Relaxed surfaces of Mg9Hg8Br18 (P-3m1)

Miller indices refer to the conventional cell with roughly a = 11.6 Å, c = 9.3 Å. A slab's termination, or an adsorbate's site, needn't be the most stable one. Unless it was free, the lattice is the bulk crystal's, which may come from another functional.

A (0001) slab (36 Br, 16 Hg and 18 Mg atoms), relaxed in r2SCAN with the first 26 atoms held:
70
Lattice="11.4849 0 0 -5.7424 9.9462 0 0 0 30.4677" pbc="T T F"
Mg 0 0 12.044
Mg 3.822 0 12.044
Mg 7.662 0 12.044
Mg -1.911 3.31 12.044
Mg 1.911 3.31 12.044
Mg 5.742 3.315 12.029
Mg -3.831 6.636 12.044
Mg 3.831 6.636 12.044
Mg 0 6.631 12.06
Br 5.742 1.109 13.541
Br 3.832 4.419 13.541
Br 7.653 4.419 13.541
Br 1.914 1.105 13.553
Br 9.571 1.105 13.553
Br 0 4.417 13.556
Br -1.917 7.738 13.556
Br 1.917 7.738 13.556
Br 5.742 7.736 13.553
Hg 4.07 0 16.92
Hg 7.415 0 16.92
Hg 5.742 3.315 16.912
Hg -2.035 3.525 16.92
Hg 2.035 3.525 16.92
Hg -3.707 6.422 16.92
Hg 3.707 6.422 16.92
Hg 0 6.631 16.929
Hg 4.079 0.008 7.189
Hg 7.405 0.008 7.189
Hg 5.742 3.315 7.185
Hg 2.047 3.529 7.189
Hg 9.438 3.529 7.189
Hg 3.71 6.409 7.189
Hg 7.775 6.409 7.189
Hg 0 6.631 7.2
Br 0 2.211 10.536
Br 3.826 2.209 10.533
Br 7.659 2.209 10.533
Br -1.911 5.528 10.548
Br 1.911 5.528 10.548
Br 5.742 5.529 10.533
Br -3.828 8.841 10.536
Br 0 8.837 10.548
Br 3.828 8.841 10.536
Br 0 2.213 20.274
Br 3.829 2.211 20.279
Br 7.656 2.211 20.279
Br -1.91 5.528 20.289
Br 1.91 5.528 20.289
Br 5.742 5.525 20.279
Br -3.826 8.84 20.274
Br 0 8.836 20.289
Br 3.826 8.84 20.274
Mg 0 0 21.775
Mg 3.826 0 21.786
Mg 7.659 0 21.786
Mg -1.912 3.313 21.786
Mg 1.912 3.313 21.786
Mg 5.742 3.315 21.785
Mg -3.829 6.633 21.786
Mg 0 6.631 21.802
Mg 3.829 6.633 21.786
Br 1.912 1.104 23.287
Br 5.742 1.105 23.289
Br 9.573 1.104 23.287
Br 0 4.416 23.296
Br 3.828 4.421 23.289
Br 7.657 4.421 23.289
Br -1.918 7.738 23.296
Br 1.918 7.738 23.296
Br 5.742 7.739 23.287

A (01-12) slab (54 Br, 24 Hg and 27 Mg atoms), relaxed in r2SCAN with the first 41 atoms held:
105
Lattice="11.4849 0 0 0 22.154 0 0 0 27.7352" pbc="T T F"
Br 1.917 14.541 11.538
Br 5.742 14.544 11.54
Br 9.568 14.541 11.538
Br 0 20.833 11.817
Br 3.826 20.836 11.819
Br 7.659 20.836 11.819
Hg 2.035 5.311 12.316
Hg 9.45 5.311 12.316
Hg 5.742 5.119 12.4
Mg 0 16.193 12.395
Mg 3.831 16.196 12.41
Mg 7.654 16.196 12.41
Br 0 11.569 13.012
Br 3.828 11.567 12.999
Br 7.657 11.567 12.999
Br 1.911 17.849 13.266
Br 9.574 17.849 13.266
Br 5.742 17.855 13.281
Hg 4.07 2.146 13.868
Hg 7.415 2.146 13.868
Mg 1.92 13.223 13.868
Mg 5.742 13.223 13.868
Mg 9.565 13.223 13.868
Br 1.911 8.597 14.469
Br 5.742 8.591 14.455
Br 9.574 8.597 14.469
Br 0 14.878 14.723
Br 3.828 14.88 14.736
Br 7.657 14.88 14.736
Mg 0 10.253 15.341
Mg 3.831 10.251 15.325
Mg 7.654 10.251 15.325
Hg 5.742 21.327 15.335
Hg 2.035 21.135 15.419
Hg 9.45 21.135 15.419
Br 0 5.613 15.918
Br 3.826 5.61 15.916
Br 7.659 5.61 15.916
Br 1.917 11.905 16.197
Br 5.742 11.902 16.195
Br 9.568 11.905 16.197
Br 0 1.519 7.273
Br 3.823 1.515 7.263
Br 7.662 1.515 7.263
Mg 5.742 3.138 8.333
Mg 1.914 3.14 8.359
Mg 9.571 3.14 8.359
Br 0 4.821 8.611
Br 3.83 4.818 8.597
Br 7.655 4.818 8.597
Br 1.912 20.593 8.633
Br 5.742 20.59 8.635
Br 9.573 20.593 8.633
Hg 0 12.412 8.839
Hg 4.083 11.801 9.152
Hg 7.401 11.801 9.152
Mg 0 0.073 9.531
Mg 3.824 0.067 9.521
Mg 7.661 0.067 9.521
Hg 1.732 9.82 9.996
Hg 9.753 9.82 9.996
Br 0 17.542 10.069
Br 3.831 17.544 10.079
Br 7.654 17.544 10.079
Br 1.915 1.694 10.516
Br 5.742 1.69 10.487
Br 9.569 1.694 10.516
Mg 1.913 19.193 10.939
Mg 5.742 19.196 10.946
Mg 9.572 19.193 10.939
Hg 4.052 7.751 11.112
Hg 7.433 7.751 11.112
Hg 0 7.5 11.314
Hg 0 18.946 16.422
Hg 4.052 18.695 16.623
Hg 7.433 18.695 16.623
Mg 1.913 7.253 16.796
Mg 5.742 7.251 16.789
Mg 9.572 7.253 16.796
Br 1.915 2.599 17.22
Br 5.742 2.603 17.248
Br 9.569 2.599 17.22
Br 0 8.904 17.666
Br 3.831 8.903 17.657
Br 7.654 8.903 17.657
Hg 1.732 16.627 17.739
Hg 9.753 16.627 17.739
Mg 0 4.219 18.205
Mg 3.824 4.226 18.214
Mg 7.661 4.226 18.214
Hg 4.083 14.645 18.583
Hg 7.401 14.645 18.583
Hg 0 14.034 18.897
Br 1.912 5.854 19.102
Br 5.742 5.856 19.1
Br 9.573 5.854 19.102
Br 0 21.626 19.125
Br 3.83 21.629 19.138
Br 7.655 21.629 19.138
Mg 1.914 1.153 19.376
Mg 5.742 1.154 19.402
Mg 9.571 1.153 19.376
Br 0 2.773 20.462
Br 3.823 2.778 20.472
Br 7.662 2.778 20.472

A (0001) slab (36 Br, 16 Hg and 18 Mg atoms), relaxed in r2SCAN with the first 44 atoms held:
70
Lattice="11.4849 0 0 -5.7424 9.9462 0 0 0 33.8144" pbc="T T F"
Mg 0 0 12.036
Mg 3.822 0 12.036
Mg 7.662 0 12.036
Mg -1.911 3.31 12.036
Mg 1.911 3.31 12.036
Mg 5.742 3.315 12.021
Mg -3.831 6.636 12.036
Mg 3.831 6.636 12.036
Mg 0 6.631 12.051
Br 1.914 1.105 13.544
Br 5.742 1.109 13.532
Br 9.571 1.105 13.544
Br 0 4.417 13.547
Br 3.832 4.419 13.532
Br 7.653 4.419 13.532
Br -1.917 7.738 13.547
Br 1.917 7.738 13.547
Br 5.742 7.736 13.544
Hg 4.07 0 16.912
Hg 7.415 0 16.912
Hg 5.742 3.315 16.903
Hg -2.035 3.525 16.912
Hg 2.035 3.525 16.912
Hg -3.707 6.422 16.912
Hg 3.707 6.422 16.912
Hg 0 6.631 16.92
Br 0 2.21 20.279
Br 3.826 2.209 20.276
Br 7.659 2.209 20.276
Br -1.911 5.528 20.291
Br 1.911 5.528 20.291
Br 5.742 5.529 20.276
Br -3.828 8.841 20.279
Br 0 8.837 20.291
Br 3.828 8.841 20.279
Mg 0 0 21.787
Mg 3.822 0 21.787
Mg 7.662 0 21.787
Mg -1.911 3.31 21.787
Mg 1.911 3.31 21.787
Mg 5.742 3.315 21.772
Mg -3.831 6.636 21.787
Mg 0 6.631 21.802
Mg 3.831 6.636 21.787
Hg -1.738 3.65 7.163
Hg 1.738 3.65 7.163
Hg -3.45 6.616 7.163
Hg 0 6.631 7.197
Hg 3.45 6.616 7.163
Hg -1.712 9.626 7.163
Hg 1.712 9.626 7.163
Br 0 2.21 10.528
Br 3.824 2.208 10.522
Br 7.661 2.208 10.522
Br -1.909 5.529 10.541
Br 1.909 5.529 10.541
Br 5.742 5.531 10.522
Br -3.829 8.841 10.528
Br 0 8.835 10.541
Br 3.829 8.841 10.528
Br 1.914 1.105 23.294
Br 5.742 1.107 23.286
Br 9.571 1.105 23.294
Br 0 4.416 23.298
Br 3.829 4.42 23.286
Br 7.655 4.42 23.286
Br -1.918 7.738 23.298
Br 1.918 7.738 23.298
Br 5.742 7.736 23.294
Hg 5.742 3.315 26.626

A (10-12) slab (54 Br, 24 Hg and 27 Mg atoms), relaxed in r2SCAN with the first 58 atoms held:
105
Lattice="11.4849 0 0 0 22.154 0 0 0 29.6804" pbc="T T F"
Br 0 13.56 11.547
Br 3.828 13.552 11.538
Br 7.657 13.552 11.538
Hg 2.035 5.311 11.828
Hg 9.45 5.311 11.828
Hg 5.742 5.127 11.928
Mg 0 16.207 11.933
Mg 3.831 16.196 11.922
Mg 7.654 16.196 11.922
Br 3.832 18.845 12.29
Br 7.653 18.845 12.29
Br 0 18.853 12.303
Br 1.917 10.575 12.994
Br 5.742 10.574 12.998
Br 9.568 10.575 12.994
Hg 4.07 2.146 13.379
Hg 7.415 2.146 13.379
Mg 1.92 13.223 13.379
Mg 5.742 13.223 13.379
Mg 9.565 13.223 13.379
Br 1.917 15.872 13.764
Br 5.742 15.872 13.761
Br 9.568 15.872 13.764
Br 0 7.593 14.455
Br 3.832 7.601 14.469
Br 7.653 7.601 14.469
Mg 0 10.24 14.825
Mg 3.831 10.251 14.836
Mg 7.654 10.251 14.836
Hg 5.742 21.319 14.831
Hg 2.035 21.135 14.931
Hg 9.45 21.135 14.931
Br 0 12.886 15.211
Br 3.828 12.895 15.22
Br 7.657 12.895 15.22
Br 1.914 4.621 15.916
Br 5.742 4.63 15.925
Br 9.571 4.621 15.916
Hg 3.707 18.534 16.206
Hg 7.777 18.534 16.206
Mg 1.911 7.265 16.3
Mg 5.742 7.276 16.311
Mg 9.574 7.265 16.3
Hg 0 18.35 16.306
Br 1.911 9.914 16.668
Br 5.742 9.922 16.681
Br 9.574 9.914 16.668
Br 0 1.643 17.376
Br 3.826 1.644 17.372
Br 7.659 1.644 17.372
Mg 0 4.292 17.757
Mg 3.822 4.292 17.757
Mg 7.662 4.292 17.757
Hg 1.673 15.369 17.757
Hg 9.812 15.369 17.757
Br 0 6.941 18.139
Br 3.826 6.941 18.142
Br 7.659 6.941 18.142
Br 1.912 0.886 7.531
Br 5.742 0.892 7.537
Br 9.573 0.886 7.531
Br 0 19.537 8.61
Br 3.824 19.535 8.601
Br 7.661 19.535 8.601
Mg 3.825 22.13 8.949
Mg 7.66 22.13 8.949
Mg 0 22.131 8.955
Hg 1.706 10.03 9.26
Hg 9.779 10.03 9.26
Br 5.742 16.546 10.081
Br 1.912 16.555 10.092
Br 9.573 16.555 10.092
Mg 1.913 19.218 10.472
Mg 5.742 19.206 10.456
Mg 9.572 19.218 10.472
Hg 3.988 7.795 10.611
Hg 7.497 7.795 10.611
Hg 0 7.609 10.671
Br 5.742 21.845 10.879
Br 1.916 21.86 10.889
Br 9.569 21.86 10.889
Br 1.911 20.791 18.831
Br 5.742 20.792 18.82
Br 9.574 20.791 18.831
Hg 0 12.675 19.068
Hg 3.454 12.713 19.075
Hg 8.031 12.713 19.075
Mg 1.912 1.283 19.206
Mg 5.742 1.282 19.203
Mg 9.573 1.283 19.206
Br 1.913 3.945 19.592
Br 5.742 3.942 19.587
Br 9.572 3.945 19.592
Hg 5.742 10.682 20.363
Hg 1.8 10.143 20.458
Hg 9.684 10.143 20.458
Mg 0 20.541 20.775
Mg 3.829 20.539 20.765
Mg 7.656 20.539 20.765
Br 0 0.983 21.078
Br 3.828 0.981 21.072
Br 7.656 0.981 21.072
Br 1.916 19.645 22.197
Br 5.742 19.644 22.19
Br 9.569 19.645 22.197

A (01-11) slab (36 Br, 16 Hg and 18 Mg atoms), relaxed in r2SCAN with the first 23 atoms held:
70
Lattice="11.4849 0 0 5.7424 13.9291 0 0 0 27.3876" pbc="T T F"
Hg 9.812 10.516 11.796
Hg 13.157 10.516 11.796
Br 3.826 0.519 12.652
Br 7.659 0.519 12.652
Br 11.485 0.522 12.653
Mg 5.742 2.357 12.946
Mg 1.911 2.364 12.96
Mg 9.574 2.364 12.96
Br 3.832 4.203 13.253
Br 7.653 4.203 13.253
Br 11.485 4.213 13.264
Hg 11.485 8.154 14.123
Hg 3.707 7.999 14.263
Hg 7.777 7.999 14.263
Br 7.657 12.084 14.974
Br 11.485 12.09 14.986
Br 15.313 12.084 14.974
Mg 0 0 15.278
Mg 3.822 0 15.278
Mg 7.662 0 15.278
Br 1.914 1.845 15.581
Br 5.742 1.84 15.569
Br 9.571 1.845 15.581
Br 3.825 5.358 8.021
Br 7.66 5.358 8.021
Br 11.485 5.382 8.018
Br 3.829 8.913 8.131
Br 7.656 8.913 8.131
Hg 3.371 0.075 8.209
Hg 8.114 0.075 8.209
Br 11.485 8.945 8.234
Hg 11.485 0.093 8.309
Mg 5.742 7.245 8.478
Mg 9.573 7.263 8.499
Mg 13.397 7.263 8.499
Hg 11.485 12.51 9.82
Br 1.908 2.938 10.331
Br 5.742 2.923 10.317
Br 9.576 2.938 10.331
Hg 7.421 12.001 10.296
Hg 15.549 12.001 10.296
Mg 3.833 4.764 10.627
Mg 7.652 4.764 10.627
Mg 11.485 4.775 10.636
Br 5.742 6.631 11.01
Br 9.566 6.623 11.019
Br 13.404 6.623 11.019
Hg 5.742 6.159 16.046
Hg 9.762 6.027 16.259
Hg 13.208 6.027 16.259
Br 5.742 9.708 17.238
Br 9.572 9.711 17.234
Br 13.398 9.711 17.234
Mg 7.658 11.564 17.613
Mg 11.485 11.568 17.622
Mg 15.311 11.564 17.613
Br 5.742 13.39 17.909
Br 9.57 13.395 17.913
Br 13.4 13.395 17.913
Hg 4.026 4.222 18.01
Hg 7.459 4.222 18.01
Mg 5.742 9.081 19.763
Mg 9.574 9.062 19.751
Mg 13.396 9.062 19.751
Br 11.485 7.388 20.02
Br 3.832 7.41 20.075
Br 7.653 7.41 20.075
Br 7.66 10.966 20.227
Br 11.485 10.952 20.235
Br 15.31 10.966 20.227
